Relaxed structures: I4/mcm Fe2B(001) on P-1 HfZrO4(001) [baddeleyite (001)]

1 cell of Fe2B(001) on 1 of HfZrO4(001), with [100] along [100]; the film is strained by +2.2% and +0.7% in the plane and −1.6% along its normal. The learned potential PET-MAD placed the film on the substrate, for up to three pairs of terminations. DFT then relaxed up to 6 Å on each side of the interface, with the rest of the substrate held and the rest of the film rigid, and the same atoms of each slab alone.

The interface (12 B, 24 Fe, 8 Hf, 32 O and 8 Zr atoms), relaxed in r2SCAN+rVV10:
84
Lattice="5.1182 0 0 0.0125 5.1936 0 0 0 48" pbc="T T F"
O 2.811 3.72 7.361
O 5.106 1.075 7.703
Zr 1.569 5.01 8.257
Hf 3.939 2.479 8.538
O 0.357 3.677 9.019
O 2.361 1.356 9.426
O 2.75 3.999 9.931
O 4.689 1.725 10.467
Hf 1.266 2.856 10.842
Zr 3.507 0.26 11.223
O 0.067 4.308 11.587
O 1.918 1.36 12.183
O 2.393 3.861 12.493
O 4.216 0.894 13.179
Zr 0.838 4.999 13.454
Hf 3.048 2.41 13.882
O 4.775 3.48 14.159
O 1.483 1.296 14.863
O 1.979 3.943 15.078
O 3.805 1.758 15.782
Hf 0.415 2.828 16.059
Zr 2.624 0.239 16.487
O 4.364 4.344 16.762
O 1.045 1.368 17.474
O 1.555 3.859 17.69
O 3.354 0.883 18.403
Zr 5.094 4.988 18.678
Hf 2.185 2.399 19.106
O 3.913 3.469 19.383
O 0.621 1.284 20.086
O 1.117 3.932 20.302
O 2.943 1.747 21.006
Hf 4.67 2.817 21.283
Zr 1.762 0.228 21.711
O 3.502 4.333 21.986
O 0.196 1.361 22.683
O 0.695 3.858 22.944
O 2.504 0.866 23.625
Zr 4.227 4.963 23.922
Hf 1.34 2.379 24.317
O 3.077 3.452 24.621
O 4.925 1.24 25.274
O 0.293 3.854 25.626
O 2.147 1.721 26.201
Hf 3.827 2.733 26.571
Zr 1.07 0.145 26.838
O 2.844 4.394 27.185
O 4.772 1.358 27.891
Fe 2.617 4.071 29.137
Fe 3.351 1.632 29.331
Fe 0.752 2.507 29.27
Fe 5.034 4.972 29.323
B 1.664 0.691 30.238
B 4.206 3.317 30.436
Fe 0.846 4.188 31.344
Fe 3.348 5.045 31.337
Fe 5.094 1.57 31.364
Fe 2.486 2.414 31.359
B 1.659 0.707 32.43
B 4.225 3.309 32.361
Fe 3.372 1.582 33.439
Fe 0.814 2.442 33.446
Fe 2.53 4.174 33.434
Fe 5.082 5.027 33.435
B 1.661 0.706 34.481
B 4.227 3.302 34.481
Fe 5.078 1.573 35.52
Fe 2.521 2.435 35.52
Fe 0.815 4.17 35.52
Fe 3.376 5.032 35.52
B 1.661 0.706 36.559
B 4.227 3.302 36.559
Fe 3.368 1.573 37.599
Fe 0.811 2.435 37.599
Fe 2.525 4.17 37.599
Fe 5.086 5.032 37.599
B 1.661 0.706 38.638
B 4.227 3.302 38.638
Fe 5.078 1.573 39.677
Fe 2.521 2.435 39.677
Fe 0.815 4.17 39.677
Fe 3.376 5.032 39.677
B 1.661 0.706 40.716
B 4.227 3.302 40.716

The strained slab of I4/mcm Fe2B(001) alone (12 B and 24 Fe atoms), relaxed in r2SCAN+rVV10:
36
Lattice="5.1182 0 0 0.0125 5.1936 0 0 0 25.6" pbc="T T F"
Fe 2.872 1.339 7.071
Fe 0.315 2.15 7.072
Fe 2.077 3.936 7.072
Fe 4.64 4.746 7.071
B 1.19 0.446 8.121
B 3.756 3.043 8.121
Fe 4.606 1.318 9.151
Fe 2.049 2.171 9.151
Fe 0.344 3.915 9.151
Fe 2.905 4.768 9.151
B 1.19 0.446 10.176
B 3.756 3.043 10.177
Fe 2.895 1.318 11.237
Fe 0.338 2.17 11.237
Fe 2.055 3.915 11.237
Fe 4.616 4.767 11.237
B 1.19 0.446 12.28
B 3.756 3.043 12.28
Fe 4.606 1.313 13.32
Fe 2.049 2.175 13.32
Fe 0.344 3.91 13.32
Fe 2.905 4.772 13.32
B 1.19 0.446 14.359
B 3.756 3.043 14.359
Fe 2.897 1.313 15.398
Fe 0.339 2.175 15.398
Fe 2.053 3.91 15.398
Fe 4.615 4.772 15.398
B 1.19 0.446 16.438
B 3.756 3.043 16.438
Fe 4.606 1.313 17.477
Fe 2.049 2.175 17.477
Fe 0.344 3.91 17.477
Fe 2.905 4.772 17.477
B 1.19 0.446 18.516
B 3.756 3.043 18.516

The interface (12 B, 24 Fe, 8 Hf, 32 O and 8 Zr atoms), relaxed in r2SCAN+rVV10:
84
Lattice="5.1182 0 0 0.0125 5.1936 0 0 0 48" pbc="T T F"
O 3.239 4.133 7.359
O 0.469 1.612 7.68
Hf 2.005 2.866 8.283
Zr 4.379 0.219 8.488
O 0.769 4.178 9.024
O 2.803 1.336 9.419
O 3.156 3.843 9.942
O 5.11 0.973 10.459
Zr 1.675 5.004 10.852
Hf 3.931 2.415 11.235
O 0.477 3.546 11.599
O 2.356 1.329 12.186
O 2.816 3.974 12.503
O 4.668 1.769 13.174
Hf 1.277 2.839 13.451
Zr 3.487 0.25 13.879
O 0.108 4.355 14.154
O 1.907 1.379 14.866
O 2.418 3.871 15.082
O 4.216 0.894 15.794
Zr 0.838 4.999 16.07
Hf 3.048 2.41 16.497
O 4.775 3.48 16.775
O 1.483 1.296 17.478
O 1.979 3.943 17.694
O 3.805 1.758 18.398
Hf 0.415 2.828 18.675
Zr 2.624 0.239 19.103
O 4.364 4.344 19.378
O 1.045 1.368 20.09
O 1.555 3.859 20.306
O 3.354 0.883 21.018
Zr 5.094 4.988 21.294
Hf 2.185 2.399 21.721
O 3.913 3.469 21.999
O 0.631 1.275 22.689
O 1.115 3.926 22.946
O 2.951 1.751 23.617
Hf 4.655 2.835 23.917
Zr 1.777 0.234 24.317
O 3.517 4.336 24.628
O 0.231 1.39 25.283
O 0.721 3.922 25.629
O 2.564 0.917 26.206
Zr 4.247 5.052 26.606
Hf 1.459 2.451 26.838
O 3.194 3.416 27.2
O 0.047 1.309 27.909
Fe 2.957 3.774 29.135
Fe 1.115 0.161 29.289
Fe 3.707 1.021 29.327
Fe 0.284 2.868 29.333
B 2.031 1.958 30.278
B 4.571 4.527 30.424
Fe 3.712 2.802 31.331
Fe 1.202 3.664 31.349
Fe 2.851 0.229 31.36
Fe 0.334 1.074 31.37
B 2.026 1.943 32.403
B 4.59 4.533 32.369
Fe 1.174 0.21 33.447
Fe 3.73 1.068 33.437
Fe 0.324 2.814 33.435
Fe 2.89 3.664 33.431
B 2.026 1.945 34.479
B 4.591 4.541 34.479
Fe 2.876 0.215 35.519
Fe 0.319 1.077 35.519
Fe 3.732 2.812 35.519
Fe 1.175 3.674 35.519
B 2.026 1.945 36.558
B 4.591 4.541 36.558
Fe 1.167 0.215 37.597
Fe 3.728 1.077 37.597
Fe 0.323 2.812 37.597
Fe 2.885 3.674 37.597
B 2.026 1.945 38.637
B 4.591 4.541 38.637
Fe 2.876 0.215 39.676
Fe 0.319 1.077 39.676
Fe 3.732 2.812 39.676
Fe 1.175 3.674 39.676
B 2.026 1.945 40.715
B 4.591 4.541 40.715

The interface (12 B, 24 Fe, 8 Hf, 32 O and 8 Zr atoms), relaxed in r2SCAN+rVV10:
84
Lattice="5.1182 0 0 0.0125 5.1936 0 0 0 48" pbc="T T F"
O 3.239 4.133 7.257
O 0.469 1.612 7.578
Hf 2.005 2.866 8.181
Zr 4.379 0.219 8.386
O 0.769 4.178 8.921
O 2.803 1.336 9.317
O 3.156 3.843 9.84
O 5.11 0.973 10.357
Zr 1.675 5.004 10.75
Hf 3.931 2.415 11.133
O 0.477 3.546 11.497
O 2.356 1.329 12.084
O 2.816 3.974 12.4
O 4.668 1.769 13.072
Hf 1.277 2.839 13.349
Zr 3.487 0.25 13.777
O 0.108 4.355 14.052
O 1.907 1.379 14.764
O 2.418 3.871 14.98
O 4.216 0.894 15.692
Zr 0.838 4.999 15.967
Hf 3.048 2.41 16.395
O 4.775 3.48 16.673
O 1.483 1.296 17.376
O 1.979 3.943 17.592
O 3.805 1.758 18.296
Hf 0.415 2.828 18.573
Zr 2.624 0.239 19.001
O 4.364 4.344 19.276
O 1.045 1.368 19.988
O 1.555 3.859 20.204
O 3.354 0.883 20.916
Zr 5.094 4.988 21.191
Hf 2.185 2.399 21.619
O 3.913 3.469 21.896
O 0.632 1.28 22.587
O 1.116 3.935 22.832
O 2.947 1.755 23.526
Hf 4.656 2.839 23.808
Zr 1.777 0.236 24.223
O 3.493 4.323 24.548
O 0.226 1.39 25.176
O 0.698 3.921 25.462
O 2.555 0.908 26.16
Zr 4.263 5.043 26.515
Hf 1.435 2.487 26.718
O 3.197 3.399 27.126
O 0.045 1.379 27.79
B 0.912 4.288 28.601
Fe 2.738 3.49 29.103
Fe 1.867 0.887 29.284
Fe 0.022 2.654 29.312
Fe 4.355 0.147 29.368
B 3.477 1.825 30.421
B 0.959 4.38 30.366
Fe 1.807 2.67 31.347
Fe 2.654 0.06 31.379
Fe 0.103 0.936 31.426
Fe 4.36 3.529 31.39
B 3.498 1.798 32.411
B 0.956 4.385 32.425
Fe 4.351 0.068 33.476
Fe 1.8 0.928 33.461
Fe 0.094 2.67 33.47
Fe 2.652 3.522 33.454
B 3.51 1.804 34.507
B 0.957 4.4 34.507
Fe 2.651 0.074 35.546
Fe 0.094 0.936 35.546
Fe 1.808 2.671 35.546
Fe 4.369 3.533 35.546
B 3.51 1.804 36.586
B 0.957 4.4 36.586
Fe 4.361 0.074 37.625
Fe 1.803 0.936 37.625
Fe 0.098 2.671 37.625
Fe 2.659 3.533 37.625
B 3.51 1.804 38.664
B 0.957 4.4 38.664
Fe 2.651 0.074 39.703
Fe 0.094 0.936 39.703
Fe 1.808 2.671 39.703
Fe 4.369 3.533 39.703
B 3.51 1.804 40.743

The strained slab of I4/mcm Fe2B(001) alone (12 B and 24 Fe atoms), relaxed in r2SCAN+rVV10:
36
Lattice="5.1182 0 0 0.0125 5.1936 0 0 0 25.6" pbc="T T F"
B 0.963 4.496 6.88
Fe 4.385 0.188 7.579
Fe 1.828 1.008 7.576
Fe 0.086 2.791 7.576
Fe 2.648 3.611 7.58
B 3.516 1.899 8.642
B 0.963 4.496 8.705
Fe 2.662 0.177 9.672
Fe 0.099 1.033 9.67
Fe 1.815 2.766 9.67
Fe 4.37 3.621 9.672
B 3.516 1.899 10.69
B 0.963 4.496 10.706
Fe 4.368 0.174 11.756
Fe 1.809 1.026 11.756
Fe 0.105 2.772 11.756
Fe 2.664 3.625 11.756
B 3.516 1.899 12.8
B 0.963 4.496 12.8
Fe 2.657 0.17 13.839
Fe 0.1 1.032 13.839
Fe 1.814 2.767 13.839
Fe 4.375 3.628 13.839
B 3.516 1.899 14.879
B 0.963 4.496 14.879
Fe 4.367 0.17 15.918
Fe 1.81 1.032 15.918
Fe 0.104 2.767 15.918
Fe 2.665 3.628 15.918
B 3.516 1.899 16.957
B 0.963 4.496 16.957
Fe 2.657 0.17 17.997
Fe 0.1 1.032 17.997
Fe 1.814 2.767 17.997
Fe 4.375 3.628 17.997
B 3.516 1.899 19.036
